Relaxed structures from a DFT study of the ligand transfer F* + B(CH3)3 → CH3* + BF(CH3)2, which hands CH3 to a top Zn atom (originally bonded to 4 F and 1 O) on fluorinated wurtzite ZnO(10-10), with 11.9 F per nm²

They can include metastable forms and reference structures, such as a clean host or a free molecule. Learned potentials proposed many of the starting structures, and made any amorphous part.

A slab (BC3F32H9O48Zn64), relaxed in r2SCAN+rVV10 with the first 72 atoms held:
157
Lattice="12.232 0 0 -5.4269 10.9622 0 0 0 30" pbc="T T F"
F 7.604 2.604 6
F 3.189 5.344 6
F -1.225 8.085 6
F 6.592 10.825 6
F 5.708 0.108 6.566
F 1.293 2.848 6.566
F 9.11 5.589 6.566
F 4.696 8.329 6.566
Zn 0.763 1.065 7.164
Zn 8.58 3.806 7.164
Zn 4.166 6.546 7.164
Zn -0.249 9.287 7.164
Zn 6.806 1.475 7.353
Zn 2.391 4.216 7.353
Zn -2.023 6.957 7.353
Zn 5.794 9.697 7.353
O 2.419 0.333 7.753
O 10.237 3.073 7.753
O 5.822 5.814 7.753
O 1.407 8.554 7.753
F 8.484 0.379 7.923
F 4.069 3.119 7.923
F -0.345 5.86 7.923
F 7.472 8.6 7.923
O 11.643 0.29 8.563
Zn 10.093 1.431 8.645
O 7.228 3.031 8.563
Zn 5.678 4.171 8.645
O 2.813 5.771 8.563
Zn 1.264 6.912 8.645
O -1.601 8.512 8.563
Zn -3.151 9.652 8.645
Zn 3.641 1.34 8.679
Zn -0.774 4.081 8.679
Zn 7.043 6.822 8.679
Zn 2.629 9.562 8.679
F 5.519 0.695 8.988
F 1.105 3.436 8.988
F 8.922 6.176 8.988
F 4.507 8.917 8.988
Zn 12.2 0.006 10.413
Zn 7.785 2.747 10.413
Zn 3.371 5.487 10.413
Zn -1.044 8.228 10.413
O 9.46 1.704 10.505
O 5.045 4.444 10.505
O 0.63 7.185 10.505
O -3.784 9.925 10.505
O 3.331 1.725 10.573
O -1.083 4.466 10.573
O 6.734 7.206 10.573
O 2.319 9.947 10.573
Zn 6.114 0.017 10.766
Zn 1.699 2.757 10.766
Zn -2.716 5.498 10.766
Zn 5.102 8.238 10.766
Zn 9.171 0.023 11.44
Zn 10.832 2.724 11.447
Zn 4.756 2.763 11.44
Zn 0.342 5.504 11.44
Zn 6.417 5.465 11.447
Zn -4.073 8.244 11.44
Zn 2.002 8.205 11.447
Zn -2.412 10.946 11.447
O 0.27 1.677 11.48
O 6.446 1.766 11.519
O 8.087 4.417 11.48
O 2.031 4.507 11.519
O -2.384 7.247 11.519
O 3.673 7.158 11.48
O -0.742 9.898 11.48
O 5.433 9.988 11.519
O 2.487 0.292 13.343
O 8.663 0.39 13.309
Zn 0.797 1.312 13.34
O 10.298 3.035 13.343
O 4.257 3.13 13.316
Zn 8.61 4.065 13.348
O 5.886 5.766 13.35
O -0.156 5.87 13.31
Zn 4.208 6.808 13.343
O 1.47 8.517 13.341
O 7.651 8.612 13.307
Zn -0.212 9.551 13.347
Zn 6.984 1.412 13.378
Zn 2.575 4.147 13.375
Zn -1.832 6.891 13.37
Zn 5.973 9.632 13.375
Zn -0.49 4.112 14.04
Zn 7.316 6.859 14.044
Zn 3.913 1.381 14.063
Zn 2.902 9.6 14.054
O 5.551 0.34 14.212
O 1.138 3.064 14.19
O 8.956 5.827 14.193
O 4.541 8.563 14.209
O 11.676 0.331 14.341
O 7.261 3.075 14.344
O 2.857 5.817 14.322
O -1.568 8.557 14.331
Zn 9.998 1.367 14.422
Zn 1.18 6.849 14.425
Zn -3.245 9.588 14.419
Zn 5.58 4.105 14.451
F 3.322 2.044 15.848
F -1.09 4.794 15.818
F 6.727 7.518 15.832
F 2.308 10.259 15.838
Zn 1.435 2.677 16.085
Zn 9.263 5.457 16.08
Zn 4.844 8.178 16.101
Zn 0.425 10.93 16.109
Zn 0.077 0.051 16.195
Zn 7.904 2.788 16.198
Zn 3.48 5.527 16.181
Zn -0.936 8.295 16.184
O 9.45 1.64 16.274
O 5.029 4.391 16.315
O 0.611 7.157 16.268
O -3.801 9.871 16.268
F 1.775 4.523 16.696
F 6.288 1.734 16.875
F -2.543 7.221 16.881
F 5.274 9.945 16.89
O 8.083 4.447 17.048
O 3.62 7.186 17.042
O 0.24 1.699 17.077
O -0.785 9.936 17.068
Zn 0.17 5.574 17.427
Zn 9.031 0.082 17.478
Zn 4.629 2.841 17.545
Zn 8.017 8.314 17.472
Zn 10.806 2.421 17.66
Zn 6.432 5.164 17.66
Zn 1.973 7.912 17.655
Zn -2.446 10.654 17.658
F 3.54 1.452 18.286
F -0.895 4.204 18.257
F 6.92 6.951 18.266
F 2.504 9.684 18.273
H 3.232 4.62 18.72
F 9.856 1.199 18.827
F 5.665 3.84 18.841
F 0.981 6.684 18.811
F -3.411 9.442 18.823
H 1.775 3.749 19.306
C 2.639 4.349 19.604
H 3.944 6.924 19.643
H 3.279 3.696 20.21
B 2.297 5.622 20.481
C 3.318 6.815 20.535
H 2.852 7.776 20.766
H 0.261 4.961 21.136
H 4.009 6.617 21.366
C 1.118 5.526 21.511
H 0.772 6.494 21.877
H 1.485 4.972 22.385

A slab (BC3F32H9O48Zn64), relaxed in r2SCAN+rVV10 with the first 72 atoms held:
157
Lattice="12.232 0 0 -5.4269 10.9622 0 0 0 30" pbc="T T F"
F 7.604 2.604 6
F 3.189 5.344 6
F -1.225 8.085 6
F 6.592 10.825 6
F 5.708 0.108 6.566
F 1.293 2.848 6.566
F 9.11 5.589 6.566
F 4.696 8.329 6.566
Zn 0.763 1.065 7.164
Zn 8.58 3.806 7.164
Zn 4.166 6.546 7.164
Zn -0.249 9.287 7.164
Zn 6.806 1.475 7.353
Zn 2.391 4.216 7.353
Zn -2.023 6.957 7.353
Zn 5.794 9.697 7.353
O 2.419 0.333 7.753
O 10.237 3.073 7.753
O 5.822 5.814 7.753
O 1.407 8.554 7.753
F 8.484 0.379 7.923
F 4.069 3.119 7.923
F -0.345 5.86 7.923
F 7.472 8.6 7.923
O 11.643 0.29 8.563
Zn 10.093 1.431 8.645
O 7.228 3.031 8.563
Zn 5.678 4.171 8.645
O 2.813 5.771 8.563
Zn 1.264 6.912 8.645
O -1.601 8.512 8.563
Zn -3.151 9.652 8.645
Zn 3.641 1.34 8.679
Zn -0.774 4.081 8.679
Zn 7.043 6.822 8.679
Zn 2.629 9.562 8.679
F 5.519 0.695 8.988
F 1.105 3.436 8.988
F 8.922 6.176 8.988
F 4.507 8.917 8.988
Zn 12.2 0.006 10.413
Zn 7.785 2.747 10.413
Zn 3.371 5.487 10.413
Zn -1.044 8.228 10.413
O 9.46 1.704 10.505
O 5.045 4.444 10.505
O 0.63 7.185 10.505
O -3.784 9.925 10.505
O 3.331 1.725 10.573
O -1.083 4.466 10.573
O 6.734 7.206 10.573
O 2.319 9.947 10.573
Zn 6.114 0.017 10.766
Zn 1.699 2.757 10.766
Zn -2.716 5.498 10.766
Zn 5.102 8.238 10.766
Zn 9.171 0.023 11.44
Zn 10.832 2.724 11.447
Zn 4.756 2.763 11.44
Zn 0.342 5.504 11.44
Zn 6.417 5.465 11.447
Zn -4.073 8.244 11.44
Zn 2.002 8.205 11.447
Zn -2.412 10.946 11.447
O 0.27 1.677 11.48
O 6.446 1.766 11.519
O 8.087 4.417 11.48
O 2.031 4.507 11.519
O -2.384 7.247 11.519
O 3.673 7.158 11.48
O -0.742 9.898 11.48
O 5.433 9.988 11.519
O 2.487 0.292 13.344
O 8.663 0.389 13.31
Zn 0.796 1.311 13.34
O 10.298 3.033 13.344
O 4.258 3.13 13.316
Zn 8.611 4.063 13.347
O 5.887 5.766 13.35
O -0.157 5.87 13.31
Zn 4.209 6.81 13.342
O 1.47 8.517 13.341
O 7.652 8.613 13.306
Zn -0.213 9.551 13.347
Zn 6.985 1.412 13.378
Zn 2.575 4.148 13.374
Zn -1.833 6.891 13.37
Zn 5.974 9.632 13.375
Zn -0.49 4.112 14.04
Zn 7.318 6.859 14.043
Zn 3.913 1.382 14.064
Zn 2.901 9.599 14.055
O 5.551 0.34 14.214
O 1.139 3.064 14.186
O 8.956 5.825 14.194
O 4.542 8.564 14.207
O 11.677 0.331 14.343
O 7.262 3.075 14.344
O 2.857 5.818 14.319
O -1.569 8.557 14.33
Zn 9.998 1.365 14.425
Zn 1.179 6.848 14.425
Zn -3.246 9.589 14.42
Zn 5.581 4.105 14.45
F 3.324 2.047 15.849
F -1.093 4.79 15.817
F 6.733 7.525 15.83
F 2.306 10.247 15.842
Zn 1.436 2.679 16.082
Zn 9.261 5.451 16.082
Zn 4.85 8.18 16.099
Zn 0.424 10.93 16.109
Zn 0.083 0.051 16.197
Zn 7.899 2.788 16.199
Zn 3.483 5.528 16.176
Zn -0.938 8.291 16.182
O 9.445 1.637 16.277
O 5.029 4.39 16.314
O 0.61 7.155 16.269
O -3.796 9.871 16.271
F 1.773 4.527 16.682
F 6.284 1.734 16.878
F -2.543 7.217 16.88
F 5.279 9.945 16.89
O 3.621 7.188 17.033
O 0.238 1.703 17.071
O 8.081 4.444 17.054
O -0.774 9.927 17.074
Zn 0.174 5.573 17.43
Zn 9.037 0.08 17.483
Zn 4.622 2.841 17.546
Zn 8.016 8.31 17.471
Zn 1.974 7.916 17.646
Zn 10.805 2.424 17.654
Zn 6.429 5.161 17.666
Zn -2.437 10.641 17.664
F 3.546 1.438 18.286
F -0.899 4.207 18.254
F 6.915 6.95 18.264
F 2.515 9.681 18.28
H 3.211 4.509 18.695
F 9.875 1.195 18.829
F 5.649 3.847 18.846
F 1.011 6.67 18.809
F -3.405 9.428 18.826
H 1.715 3.707 19.278
C 2.606 4.264 19.579
H 3.966 6.816 19.568
H 3.212 3.577 20.183
B 2.328 5.548 20.461
C 3.405 6.692 20.5
H 3.01 7.662 20.812
H 0.299 4.911 21.178
H 4.15 6.413 21.259
C 1.156 5.507 21.501
H 0.81 6.498 21.798
H 1.536 5.026 22.413

A slab (BC3F32H9O48Zn64), relaxed in r2SCAN+rVV10 with the first 72 atoms held:
157
Lattice="12.232 0 0 -5.4269 10.9622 0 0 0 30" pbc="T T F"
F 7.604 2.604 6
F 3.189 5.344 6
F -1.225 8.085 6
F 6.592 10.825 6
F 5.708 0.108 6.566
F 1.293 2.848 6.566
F 9.11 5.589 6.566
F 4.696 8.329 6.566
Zn 0.763 1.065 7.164
Zn 8.58 3.806 7.164
Zn 4.166 6.546 7.164
Zn -0.249 9.287 7.164
Zn 6.806 1.475 7.353
Zn 2.391 4.216 7.353
Zn -2.023 6.957 7.353
Zn 5.794 9.697 7.353
O 2.419 0.333 7.753
O 10.237 3.073 7.753
O 5.822 5.814 7.753
O 1.407 8.554 7.753
F 8.484 0.379 7.923
F 4.069 3.119 7.923
F -0.345 5.86 7.923
F 7.472 8.6 7.923
O 11.643 0.29 8.563
Zn 10.093 1.431 8.645
O 7.228 3.031 8.563
Zn 5.678 4.171 8.645
O 2.813 5.771 8.563
Zn 1.264 6.912 8.645
O -1.601 8.512 8.563
Zn -3.151 9.652 8.645
Zn 3.641 1.34 8.679
Zn -0.774 4.081 8.679
Zn 7.043 6.822 8.679
Zn 2.629 9.562 8.679
F 5.519 0.695 8.988
F 1.105 3.436 8.988
F 8.922 6.176 8.988
F 4.507 8.917 8.988
Zn 12.2 0.006 10.413
Zn 7.785 2.747 10.413
Zn 3.371 5.487 10.413
Zn -1.044 8.228 10.413
O 9.46 1.704 10.505
O 5.045 4.444 10.505
O 0.63 7.185 10.505
O -3.784 9.925 10.505
O 3.331 1.725 10.573
O -1.083 4.466 10.573
O 6.734 7.206 10.573
O 2.319 9.947 10.573
Zn 6.114 0.017 10.766
Zn 1.699 2.757 10.766
Zn -2.716 5.498 10.766
Zn 5.102 8.238 10.766
Zn 9.171 0.023 11.44
Zn 10.832 2.724 11.447
Zn 4.756 2.763 11.44
Zn 0.342 5.504 11.44
Zn 6.417 5.465 11.447
Zn -4.073 8.244 11.44
Zn 2.002 8.205 11.447
Zn -2.412 10.946 11.447
O 0.27 1.677 11.48
O 6.446 1.766 11.519
O 8.087 4.417 11.48
O 2.031 4.507 11.519
O -2.384 7.247 11.519
O 3.673 7.158 11.48
O -0.742 9.898 11.48
O 5.433 9.988 11.519
O 2.48 0.295 13.342
O 8.668 0.389 13.311
Zn 0.795 1.327 13.348
O 10.302 3.032 13.347
O 4.25 3.129 13.308
Zn 8.614 4.059 13.343
O 5.884 5.772 13.342
O -0.163 5.869 13.311
Zn 4.199 6.803 13.346
O 1.473 8.515 13.344
O 7.656 8.612 13.306
Zn -0.207 9.553 13.344
Zn 6.989 1.408 13.376
Zn 2.57 4.147 13.376
Zn -1.838 6.894 13.374
Zn 5.977 9.631 13.375
Zn 7.324 6.856 14.038
Zn 2.91 9.597 14.049
Zn 3.914 1.377 14.05
Zn -0.503 4.122 14.061
O 5.553 0.343 14.214
O 1.133 3.081 14.214
O 8.957 5.814 14.191
O 4.543 8.556 14.206
O 11.673 0.335 14.335
O 7.265 3.071 14.34
O 2.844 5.814 14.334
O -1.559 8.562 14.326
Zn 9.996 1.369 14.433
Zn 5.586 4.105 14.423
Zn 1.167 6.85 14.426
Zn -3.241 9.587 14.423
F 3.322 2.042 15.832
F -1.095 4.801 15.846
F 6.738 7.524 15.818
F 2.31 10.268 15.83
Zn 1.438 2.698 16.107
Zn 9.248 5.449 16.089
Zn 4.859 8.164 16.097
Zn 0.426 10.929 16.109
Zn 0.082 0.05 16.185
Zn 7.898 2.802 16.199
Zn 3.477 5.529 16.187
Zn -0.928 8.288 16.184
O 9.439 1.651 16.288
O 5.023 4.386 16.27
O 0.611 7.134 16.279
O -3.798 9.877 16.269
F -2.587 7.257 16.773
F 6.287 1.736 16.89
F 1.862 4.474 16.879
F 5.273 9.943 16.861
O 8.028 4.469 17.046
O 0.239 1.695 17.067
O 3.641 7.181 17.055
O -0.783 9.934 17.067
Zn 9.026 0.062 17.457
Zn 4.615 2.831 17.476
Zn 0.199 5.572 17.484
Zn 8.013 8.317 17.481
Zn 1.984 7.904 17.648
Zn 10.81 2.384 17.687
Zn 6.37 5.183 17.656
Zn -2.446 10.656 17.655
F 6.859 6.979 18.248
F 3.517 1.47 18.265
F -0.864 4.168 18.266
F 2.487 9.682 18.261
F 9.914 1.101 18.822
F 5.435 3.954 18.825
F 1.074 6.662 18.825
F -3.413 9.45 18.826
H -3.069 6.318 19.071
H 8.706 3.769 19.424
H -1.394 6.888 19.383
C -2.257 6.357 19.802
C 9.199 3.842 20.402
B -1.919 4.949 20.423
H -2.611 7.008 20.613
H 9.514 2.846 20.718
H 0.213 5.428 20.969
H 8.4 4.158 21.087
H -0.23 3.72 21.223
C -0.597 4.749 21.24
H -0.839 4.957 22.293

A slab (CF31H3O48Zn64), relaxed in r2SCAN+rVV10 with the first 72 atoms held:
147
Lattice="12.232 0 0 -5.4269 10.9622 0 0 0 30" pbc="T T F"
F 7.604 2.604 6
F 3.189 5.344 6
F -1.225 8.085 6
F 6.592 10.825 6
F 5.708 0.108 6.566
F 1.293 2.848 6.566
F 9.11 5.589 6.566
F 4.696 8.329 6.566
Zn 0.763 1.065 7.164
Zn 8.58 3.806 7.164
Zn 4.166 6.546 7.164
Zn -0.249 9.287 7.164
Zn 6.806 1.475 7.353
Zn 2.391 4.216 7.353
Zn -2.023 6.957 7.353
Zn 5.794 9.697 7.353
O 2.419 0.333 7.753
O 10.237 3.073 7.753
O 5.822 5.814 7.753
O 1.407 8.554 7.753
F 8.484 0.379 7.923
F 4.069 3.119 7.923
F -0.345 5.86 7.923
F 7.472 8.6 7.923
O 11.643 0.29 8.563
Zn 10.093 1.431 8.645
O 7.228 3.031 8.563
Zn 5.678 4.171 8.645
O 2.813 5.771 8.563
Zn 1.264 6.912 8.645
O -1.601 8.512 8.563
Zn -3.151 9.652 8.645
Zn 3.641 1.34 8.679
Zn -0.774 4.081 8.679
Zn 7.043 6.822 8.679
Zn 2.629 9.562 8.679
F 5.519 0.695 8.988
F 1.105 3.436 8.988
F 8.922 6.176 8.988
F 4.507 8.917 8.988
Zn 12.2 0.006 10.413
Zn 7.785 2.747 10.413
Zn 3.371 5.487 10.413
Zn -1.044 8.228 10.413
O 9.46 1.704 10.505
O 5.045 4.444 10.505
O 0.63 7.185 10.505
O -3.784 9.925 10.505
O 3.331 1.725 10.573
O -1.083 4.466 10.573
O 6.734 7.206 10.573
O 2.319 9.947 10.573
Zn 6.114 0.017 10.766
Zn 1.699 2.757 10.766
Zn -2.716 5.498 10.766
Zn 5.102 8.238 10.766
Zn 9.171 0.023 11.44
Zn 10.832 2.724 11.447
Zn 4.756 2.763 11.44
Zn 0.342 5.504 11.44
Zn 6.417 5.465 11.447
Zn -4.073 8.244 11.44
Zn 2.002 8.205 11.447
Zn -2.412 10.946 11.447
O 0.27 1.677 11.48
O 6.446 1.766 11.519
O 8.087 4.417 11.48
O 2.031 4.507 11.519
O -2.384 7.247 11.519
O 3.673 7.158 11.48
O -0.742 9.898 11.48
O 5.433 9.988 11.519
O 2.479 0.296 13.343
O 8.668 0.391 13.305
Zn 0.794 1.33 13.349
O 10.302 3.036 13.34
O 4.251 3.126 13.308
Zn 8.62 4.07 13.347
O 5.888 5.778 13.342
O -0.169 5.869 13.302
Zn 4.205 6.812 13.346
O 1.47 8.522 13.339
O 7.647 8.607 13.311
Zn -0.217 9.55 13.347
Zn 6.987 1.405 13.375
Zn 2.572 4.144 13.372
Zn -1.845 6.89 13.377
Zn 5.969 9.627 13.379
Zn 3.912 1.377 14.056
Zn -0.503 4.123 14.063
Zn 7.32 6.857 14.066
Zn 2.9 9.604 14.053
O 5.549 0.341 14.215
O 1.137 3.082 14.216
O 8.956 5.819 14.221
O 4.532 8.561 14.226
O 11.676 0.332 14.337
O 7.27 3.069 14.335
O 2.851 5.812 14.327
O -1.573 8.56 14.333
Zn 9.998 1.372 14.42
Zn 5.595 4.103 14.406
Zn 1.17 6.845 14.406
Zn -3.251 9.591 14.419
F 3.318 2.054 15.837
F -1.082 4.762 15.844
F 6.704 7.524 15.843
F 2.323 10.328 15.819
Zn 1.426 2.718 16.112
Zn 9.292 5.428 16.115
Zn 4.812 8.183 16.125
Zn 0.433 10.921 16.11
Zn 0.076 0.059 16.19
Zn 7.904 2.797 16.189
Zn 3.5 5.523 16.164
O 0.614 7.131 16.243
Zn -0.924 8.28 16.18
O 9.459 1.662 16.272
O 5.047 4.385 16.256
O -3.804 9.872 16.273
F 6.286 1.738 16.892
F 1.897 4.473 16.91
F -2.54 7.216 16.883
F 5.275 9.951 16.889
O 0.24 1.701 17.077
O 8.062 4.446 17.07
O 3.629 7.153 17.086
O -0.781 9.929 17.065
Zn 9.03 0.086 17.468
Zn 4.611 2.833 17.459
Zn 8.021 8.304 17.462
Zn 10.815 2.452 17.647
Zn 6.396 5.168 17.641
Zn 0.316 5.661 17.588
Zn -2.443 10.653 17.645
Zn 1.951 7.767 17.738
F 2.539 9.627 18.216
F 3.52 1.468 18.268
F -0.814 4.22 18.263
F 6.933 6.942 18.271
F 9.845 1.225 18.812
F 5.398 3.979 18.815
F -3.358 9.402 18.819
C 0.917 6.76 19.308
H -0.127 6.632 19.622
H 1.133 7.757 19.726
H 1.533 6.052 19.863
